Relaxed surfaces of Al5Te3Sb3 (Cm)

Miller indices refer to the conventional cell with roughly a = 7.5 Å, b = 12.9 Å, c = 7.5 Å, beta = 109.5°. A slab's termination, or an adsorbate's site, needn't be the most stable one. Unless it was free, the lattice is the bulk crystal's, which may come from another functional.

A (010) slab (10 Al, 6 Sb and 6 Te atoms), relaxed in r2SCAN:
22
Lattice="7.445 0 0 -2.4996 7.0344 0 0 0 25.0368" pbc="T T F"
Te 2.233 1.045 6.544
Sb 5.154 4.367 6.888
Al 2.865 3.265 7.634
Al -2.26 6.907 7.715
Al 6.212 3.455 9.182
Sb 5.852 0.845 9.291
Te 1.249 4.532 9.288
Te 2.411 0.887 11.327
Al 7.27 0.129 11.392
Sb 4.968 4.467 11.392
Al 2.45 3.551 11.468
Al 3.547 0.129 13.645
Al 6.173 3.551 13.569
Sb 1.246 4.467 13.645
Te 6.134 0.887 13.709
Sb 2.13 0.845 15.746
Te 4.972 4.532 15.749
Al 2.489 3.455 15.855
Al 1.463 6.907 17.321
Al -0.858 3.265 17.403
Sb 1.431 4.367 18.149
Te 5.956 1.045 18.492

A (010) slab (20 Al, 12 Sb and 12 Te atoms), relaxed in r2SCAN:
44
Lattice="7.4653 0 0 -2.4797 14.0305 0 0 0 27.1914" pbc="T T F"
Te 4.982 0.822 7.043
Sb 2.411 4.775 7.003
Al 4.337 3.241 7.545
Sb 1.234 11.338 9.029
Al 1.511 3.559 9.084
Al 3.867 0.004 9.227
Te 1.308 0.846 9.154
Sb 6.306 4.24 9.183
Te 3.632 7.843 9.165
Al 5.946 6.741 9.769
Al 3.461 10.397 9.974
Al 0.16 10.619 11.341
Sb 5.079 0.853 11.445
Al 5.01 3.519 11.441
Al 0.21 0.194 11.479
Al 2.578 6.911 11.539
Sb 0.068 7.917 11.474
Te 2.457 4.279 11.551
Te 5.129 11.509 11.607
Al 3.718 0.035 13.596
Sb 1.377 1.198 13.596
Te 6.363 4.361 13.596
Al 6.1 7.014 13.596
Sb 3.719 8.13 13.596
Te 1.406 11.374 13.596
Te 2.457 4.279 15.64
Te 5.129 11.509 15.584
Al 0.21 0.194 15.713
Sb 5.079 0.853 15.746
Al 2.578 6.911 15.653
Sb 0.068 7.917 15.717
Al 5.01 3.519 15.751
Al 0.16 10.619 15.85
Al 3.461 10.397 17.217
Al 5.946 6.741 17.422
Al 3.867 0.004 17.964
Te 1.308 0.846 18.037
Sb 6.306 4.24 18.008
Te 3.632 7.843 18.027
Al 1.511 3.559 18.108
Sb 1.234 11.338 18.162
Al 4.337 3.241 19.647
Te 4.982 0.822 20.149
Sb 2.411 4.775 20.188

A (33-1) slab (25 Al, 15 Sb and 15 Te atoms), relaxed in r2SCAN with the first 11 atoms held:
55
Lattice="7.4521 0 0 -0.0269 21.1033 0 0 0 23.1899" pbc="T T F"
Sb 6.313 20.31 11.44
Al 1.179 13.974 11.579
Sb 3.71 2.602 11.705
Al 1.226 3.552 11.679
Te 1.133 6.205 11.663
Te 6.177 9.59 11.698
Al 3.704 10.586 11.681
Sb 1.191 16.671 11.694
Al 6.153 17.714 11.722
Al 3.794 21.008 11.66
Te 3.759 13.239 11.75
Te 5.759 20.04 6.549
Sb 3.87 2.683 7.15
Sb 1.352 6.241 7.12
Sb 6.377 9.752 7.134
Te 1.232 17.056 7.186
Te 3.719 13.23 7.285
Al 4 0.139 7.877
Al 6.524 7.291 7.941
Al 4.122 10.809 7.885
Al 6.401 17.934 7.869
Al 1.614 3.792 7.959
Sb 0.138 13.327 9.243
Al 2.456 6.998 9.439
Al 5.031 13.923 9.438
Te 7.419 2.508 9.542
Al 4.9 3.49 9.468
Sb 2.409 9.661 9.537
Al 7.349 10.725 9.496
Al 2.364 17.558 9.464
Sb 4.871 16.656 9.58
Te 2.282 20.27 9.582
Te 4.981 6.146 9.708
Sb 5.019 6.166 13.515
Sb 7.359 2.572 13.819
Al 2.593 7.076 13.787
Sb 2.433 9.728 13.847
Te 7.334 13.26 13.826
Te 4.93 16.578 13.843
Al 7.395 20.935 13.777
Al 7.356 10.597 13.914
Al 2.433 17.623 13.888
Te 2.548 20.296 13.916
Al 4.856 3.58 13.969
Al 6.3 7.42 15.344
Al 1.594 3.787 15.403
Al 6.666 17.823 15.387
Al 1.695 14.137 15.57
Al 3.947 10.909 15.715
Te 1.234 6.315 16.023
Te 6.288 20.253 16.024
Te 3.736 2.731 16.181
Sb 1.43 16.728 16.189
Sb 6.338 9.85 16.273
Sb 3.619 13.129 16.873

A (110) slab (10 Al, 6 Sb and 6 Te atoms), relaxed in r2SCAN with the first 9 atoms held:
22
Lattice="7.4521 0 0 -1.2486 7.3602 0 0 0 25.6527" pbc="T T F"
Al 2.427 6.609 10.954
Te 5.008 5.956 11.332
Al 4.952 3.399 12.041
Te -0.026 2.451 12.349
Te 1.133 6.563 13.304
Al 1.226 4.031 14.094
Sb 3.71 3.13 14.396
Al 3.821 0.538 15.141
Sb 5.091 7.166 15.134
Te 4.859 4.655 7.165
Sb 0.145 1.225 7.963
Al 5.381 2.487 8.377
Al 6.214 6.078 8.891
Sb 1.309 5.302 8.982
Al 1.157 2.822 9.847
Sb 3.656 1.854 10.315
Al 4.833 4.748 16.234
Sb -0.077 3.821 16.477
Al 0.173 1.208 16.835
Te 2.612 0.563 17.63
Al 1.698 5.328 17.629
Te 3.838 4.541 18.671

A (13-3) slab (25 Al, 15 Sb and 15 Te atoms), relaxed in r2SCAN with the first 11 atoms held:
55
Lattice="12.8954 0 0 -4.2745 12.1703 0 0 0 23.1537" pbc="T T F"
Al -0.712 11.146 11.449
Al 2.219 3.147 11.53
Te 7.265 11.646 11.525
Sb 10.085 3.515 11.559
Al 7.89 5.045 11.614
Sb 2.662 5.731 11.577
Sb 8.67 7.586 11.569
Al 6.466 9.103 11.616
Te 1.421 9.524 11.593
Al 9.297 0.938 11.705
Te 4.358 1.533 11.68
Te 6.708 11.46 6.284
Sb 10.248 3.589 6.838
Sb 3.119 5.633 7.048
Sb 4.534 1.563 7.064
Te 8.636 7.632 7.12
Te 1.515 9.593 7.281
Al 9.786 1.204 7.544
Al 6.808 9.325 7.613
Al 2.592 3.187 7.855
Al 1.147 7.045 8.005
Al -0.412 11.351 7.974
Al 11.282 3.944 9.14
Te 6.594 4.556 9.323
Al 9.979 8.182 9.272
Sb 7.972 0.527 9.421
Al 5.738 2.032 9.408
Te 0.674 2.43 9.437
Sb 5.05 8.559 9.445
Sb -2.43 10.786 9.432
Al 4.29 5.938 9.504
Al 2.942 10.17 9.513
Te -0.823 6.525 9.551
Te -0.662 6.617 13.543
Sb 7.595 0.635 13.739
Sb 0.755 2.455 13.663
Al -1.353 4.079 13.714
Al 4.254 6.097 13.671
Sb -2.141 10.558 13.676
Te 6.435 4.46 13.762
Al 2.955 10.171 13.782
Al 8.566 12.081 13.84
Te 5.147 8.633 13.882
Al 9.893 7.992 13.981
Al 9.698 1.057 15.159
Al 8.303 5.549 15.303
Al 1.187 7.184 15.305
Al 2.579 3.127 15.432
Al -0.321 11.24 15.434
Te 10.1 3.601 15.91
Te 7.27 11.733 16.049
Sb 3.153 5.61 16.107
Sb 1.671 9.648 16.098
Sb 8.729 7.8 16.278
Te 4.111 1.391 16.532

A (111) slab (15 Al, 9 Sb and 9 Te atoms), relaxed in r2SCAN with the first 14 atoms held:
33
Lattice="7.4521 0 0 2.4845 11.1221 0 0 0 28.0014" pbc="T T F"
Al 4.952 2.267 11.921
Al 2.572 7.73 12.008
Sb 5.091 7.116 12.409
Te 7.426 1.648 12.703
Al 1.226 3.931 13.28
Al 6.161 9.332 13.317
Sb 3.71 3.348 14.031
Te 8.741 8.999 13.994
Al 4.932 5.688 14.595
Te 4.866 10.597 15.298
Sb 7.421 5.005 15.384
Al 8.685 7.262 16.001
Al 3.821 1.603 16.088
Sb 6.34 0.99 16.488
Te 4.908 0.507 7.18
Sb 1.319 2.03 8.204
Al 6.191 2.291 8.434
Al 7.836 10.401 9.426
Sb 2.645 9.198 9.735
Al 2.341 3.832 9.755
Te 4.972 4.11 9.919
Al 1.094 0.501 10.475
Te 8.512 5.589 11.167
Sb 3.645 0 11.288
Te 3.73 6.639 16.732
Al 7.709 3.008 17.075
Al 5.107 8.894 17.455
Te 2.627 2.82 18.175
Sb 7.512 8.106 18.198
Al 8.726 10.464 18.632
Al 2.868 0.468 19.556
Sb 3.666 9.659 19.578
Te 5.119 0.634 20.657

A (22-1) slab (20 Al, 12 Sb and 12 Te atoms), relaxed in r2SCAN with the first 16 atoms held:
44
Lattice="7.4521 0 0 1.2217 14.2275 0 0 0 26.8506" pbc="T T F"
Sb 3.71 2.241 11.217
Al 1.226 3.183 11.336
Te 1.133 5.808 11.721
Te 6.177 9.149 12.267
Al 3.704 10.136 12.4
Al 1.179 13.5 12.812
Te 3.759 12.748 12.87
Sb 7.421 1.922 13.333
Al 4.932 2.949 13.518
Sb 5.091 5.558 13.631
Al 2.572 6.215 13.954
Sb 2.462 8.874 14.406
Al 7.43 9.816 14.524
Te 7.337 12.441 14.91
Te 3.707 1.555 15.455
Al 1.233 2.542 15.589
Sb 1.478 6.513 7.263
Sb 6.415 9.966 7.777
Al 2.02 4.081 8.14
Al 6.622 7.398 8.208
Te 3.744 13.395 8.408
Al 4.156 10.908 8.669
Te 7.366 2.645 8.986
Al 4.57 3.607 9.108
Al 2.505 6.98 9.684
Te 5.036 6.12 9.856
Sb 2.409 9.588 10.159
Al 7.342 10.607 10.256
Sb 7.536 13.216 10.433
Al 4.968 13.791 10.688
Te 1.3 5.156 16.071
Al 6.119 5.777 16.067
Sb 6.096 8.505 16.502
Sb 3.707 12.023 16.582
Al 3.578 9.427 16.798
Al 1.355 12.998 17.082
Sb 0.206 1.351 17.769
Al 4.595 2.43 17.823
Te 5.097 4.885 18.295
Al 7.684 9.607 18.261
Al 4.864 13.125 18.55
Te 2.382 8.463 18.924
Te 7.284 12.056 19.207
Sb 2.713 1.243 19.46

A (13-1) slab (15 Al, 9 Sb and 9 Te atoms), relaxed in r2SCAN with the first 16 atoms held:
33
Lattice="8.5988 0 0 2.1762 11.1865 0 0 0 24.6923" pbc="T T F"
Al 2.232 8.733 10.523
Al 2.148 1.215 10.666
Al 6.514 1.369 10.655
Al 8.558 4.867 10.719
Al 6.466 8.671 10.664
Sb 6.25 3.861 11.43
Te 2.261 3.741 11.514
Te 4.317 7.351 11.492
Sb 8.681 7.441 11.522
Sb 6.54 11.182 11.539
Te 2.176 11.18 11.634
Al 6.514 3.759 14.037
Al 2.148 3.698 14.178
Al 8.606 7.428 14.181
Al 4.373 7.581 14.17
Al 6.417 11.08 14.233
Te 4.103 4.41 7.363
Al 2.213 6.005 7.92
Sb 1.754 8.583 7.899
Sb 2.554 0.924 7.983
Al 8.772 1.972 7.993
Sb 8.547 4.622 7.994
Al 4.156 9.524 8.008
Te 6.43 1.033 8.061
Te 6.329 8.001 8.101
Al 6.029 5.33 8.819
Te 8.548 2.564 14.998
Sb 4.368 2.472 15.132
Sb 2.226 6.228 15.147
Te 6.457 6.244 15.29
Te 8.595 9.855 15.347
Sb 4.193 10.012 15.335
Al 6.333 8.842 16.006
